Relaxed point defects in Sn7Hf5O24 (P1)

Each is one defect in a periodic cell, named by the atoms that it adds and removes. Nearby atoms may have rearranged, and its site needn't be the most stable one. Unless it was free, the lattice is the bulk crystal's, which may come from another functional.

One interstitial H atom (HHf15O72Sn21, charge +1), loosely relaxed in r2SCAN+rVV10:
109
Lattice="-6.4536 -1.0653 -9.0827 -4.3822 -5.6743 9.0827 -10.2578 6.738 0.0016" pbc="T T T"
O -10.398 1.405 -8.827
Sn -7.425 -0.707 -7.816
Hf -12.56 3.402 -7.336
O -14.544 3.566 -6.832
O -12.311 1.518 -6.649
O -9.538 1.317 -6.32
O -7.208 -0.45 -5.804
O -11.447 -0.695 -5.464
O -4.394 -0.671 -5.471
O -9.233 -2.72 -5.291
O -12.464 4.019 -5.291
Sn -12.83 0.765 -4.8
Sn -5.787 0.773 -4.804
Hf -14.461 4.148 -4.785
O -16.446 3.625 -4.669
O -14.358 2.046 -4.434
O -7.309 2.055 -4.424
Sn -7.702 -1.815 -4.322
Hf -16.346 1.508 -4.321
Hf -9.305 1.533 -4.318
O -11.3 1.642 -3.796
O -9.094 -0.376 -3.638
O -13.335 -0.589 -3.311
O -6.3 -0.576 -3.319
O -14.266 4.333 -2.759
O -10.986 -2.356 -2.74
O -8.182 -2.553 -2.438
O -11.424 4.163 -2.437
O -16.255 2.107 -2.27
O -9.218 2.127 -2.262
Sn -16.631 -1.144 -1.757
Sn -9.57 -1.098 -1.771
Hf -18.236 2.272 -1.766
Hf -11.21 2.25 -1.754
Sn -12.871 5.519 -1.781
O -13.2 1.72 -1.652
O -9.973 -4.99 -1.634
O -6.183 1.73 -1.641
O -18.168 0.144 -1.4
O -11.12 0.148 -1.388
O -4.093 0.14 -1.408
Hf -13.102 -0.375 -1.302
Hf -6.071 -0.406 -1.305
Sn -14.735 2.969 -1.261
Sn -7.708 3.021 -1.258
Sn -11.404 -3.635 -1.192
O -1.128 -0.108 -0.873
O -15.104 -0.239 -0.775
O -8.057 -0.215 -0.768
O -12.874 -2.287 -0.593
O -5.861 -2.299 -0.602
O -9.105 4.475 -0.595
O -13.341 4.226 -0.267
O -10.033 -2.43 -0.25
O -7.769 -4.263 0.252
O -10.99 2.478 0.256
O -11.959 -4.441 0.637
O -15.216 2.268 0.624
O -8.175 2.292 0.624
O -20.085 0.246 0.735
O -5.982 0.248 0.746
O -13.025 0.244 0.757
Sn -13.403 -3.026 1.278
Sn -6.376 -3.029 1.255
Sn -15.022 0.335 1.265
Sn -7.973 0.356 1.27
Sn -9.611 3.714 1.268
O -17.024 -0.155 1.382
O -9.969 -0.137 1.411
O -2.958 -0.147 1.387
O -14.934 -1.742 1.64
O -11.143 5.017 1.582
Sn -8.293 -5.609 1.733
Hf -2.887 -2.269 1.749
O -7.878 -1.729 1.665
Hf -9.887 -2.247 1.781
Sn -11.502 1.143 1.754
Sn -4.473 1.143 1.766
O -11.878 -2.111 2.263
O -4.868 -2.127 2.274
O -9.644 -4.147 2.435
O -12.89 2.588 2.43
O -6.893 -4.368 2.736
O -10.127 2.393 2.759
O -14.852 0.625 3.287
O -7.794 0.608 3.293
O -12.017 0.387 3.616
O -9.799 -1.659 3.812
Hf -11.797 -1.51 4.319
Hf -4.764 -1.524 4.325
Sn -13.407 1.829 4.273
O -13.784 -2.035 4.426
O -6.751 -2.085 4.526
Hf -6.659 -4.195 4.687
O -4.681 -3.634 4.667
Sn -15.319 -0.759 4.766
Sn -8.275 -0.76 4.78
O -8.619 -4.03 5.309
O -11.888 2.71 5.289
O -16.726 0.674 5.47
O -9.681 0.665 5.464
O -13.927 0.485 5.766
O -11.581 -1.307 6.335
O -8.748 -1.523 6.659
O -6.461 -3.712 6.969
Hf -8.644 -3.422 7.344
H -6.12 -4.571 7.445
Hf -13.671 0.697 7.769
O -10.668 -1.434 8.808

One interstitial H atom (HHf15O72Sn21, charge -1), relaxed in r2SCAN+rVV10:
109
Lattice="-6.4536 -1.0653 -9.0827 -4.3822 -5.6743 9.0827 -10.2578 6.738 0.0016" pbc="T T T"
O -10.43 1.41 -8.816
Sn -7.448 -0.776 -7.823
Hf -12.59 3.375 -7.337
O -14.576 3.48 -6.784
O -12.331 1.49 -6.634
O -9.556 1.324 -6.312
O -7.24 -0.468 -5.806
O -4.436 -0.692 -5.45
O -11.403 -0.625 -5.405
O -9.256 -2.729 -5.304
O -12.462 3.955 -5.25
Sn -5.816 0.744 -4.8
Sn -12.835 0.772 -4.779
Hf -14.449 4.146 -4.773
O -16.448 3.621 -4.638
O -14.355 2.039 -4.382
O -7.335 2.029 -4.419
Sn -7.733 -1.842 -4.33
Hf -16.337 1.522 -4.288
Hf -9.336 1.505 -4.301
O -11.316 1.657 -3.764
O -9.125 -0.403 -3.619
O -13.332 -0.594 -3.305
O -6.35 -0.588 -3.314
O -14.23 4.404 -2.77
O -11.02 -2.374 -2.705
O -11.397 4.186 -2.475
O -8.212 -2.581 -2.441
O -9.233 2.133 -2.26
O -16.204 2.144 -2.206
Sn -16.636 -1.179 -1.781
Sn -12.789 5.663 -1.825
Sn -9.605 -1.147 -1.743
O -6.186 1.742 -1.654
Hf -18.205 2.274 -1.721
Hf -11.229 2.295 -1.735
O -9.942 -5.003 -1.618
O -13.209 1.735 -1.617
O -18.128 0.143 -1.358
O -11.102 0.166 -1.384
O -4.103 0.155 -1.418
Hf -13.087 -0.386 -1.283
Hf -6.086 -0.359 -1.316
Sn -11.49 -3.756 -1.229
Sn -7.716 3.007 -1.247
Sn -14.671 3.098 -1.228
O -15.039 -0.449 -0.847
O -8.085 -0.225 -0.77
O -1.02 -0.182 -0.806
O -12.863 -2.299 -0.571
O -5.909 -2.251 -0.623
O -9.113 4.45 -0.569
O -13.172 4.35 -0.372
O -10.08 -2.501 -0.249
O -7.733 -4.237 0.294
H -16.068 1.314 0.284
O -11.011 2.45 0.287
O -12.001 -4.489 0.644
O -8.205 2.273 0.626
O -6.004 0.267 0.747
O -20.073 0.242 0.774
O -13.054 0.255 0.774
O -14.731 2.875 0.837
Sn -13.423 -3.029 1.275
Sn -6.333 -2.975 1.292
Sn -15.083 0.342 1.252
Sn -7.995 0.349 1.27
Sn -9.654 3.697 1.296
O -9.994 -0.155 1.409
O -2.993 -0.178 1.381
O -7.902 -1.728 1.647
O -17.161 -0.286 1.556
O -11.2 4.964 1.629
Hf -3.029 -2.358 1.673
O -14.96 -1.742 1.653
Sn -8.282 -5.599 1.774
Hf -9.903 -2.27 1.758
Sn -11.524 1.125 1.793
Sn -4.481 1.127 1.776
O -11.888 -2.131 2.263
O -4.937 -1.919 2.332
O -9.652 -4.154 2.448
O -12.787 2.612 2.542
O -6.86 -4.35 2.752
O -10.097 2.344 2.795
O -14.806 0.607 3.275
O -7.781 0.604 3.287
O -12.026 0.356 3.648
O -9.811 -1.661 3.797
Hf -11.803 -1.542 4.318
Sn -13.401 1.831 4.314
O -13.787 -2.058 4.416
O -6.754 -2.03 4.445
Hf -4.751 -1.467 4.352
O -4.663 -3.605 4.655
Sn -15.309 -0.763 4.735
Hf -6.658 -4.115 4.758
Sn -8.284 -0.75 4.768
O -8.656 -4.053 5.28
O -11.864 2.692 5.344
O -16.695 0.7 5.404
O -9.688 0.67 5.452
O -13.926 0.489 5.785
O -11.624 -1.304 6.336
O -8.819 -1.565 6.586
O -6.569 -3.553 6.828
Hf -8.568 -3.422 7.33
Hf -13.659 0.685 7.799
O -10.692 -1.446 8.808
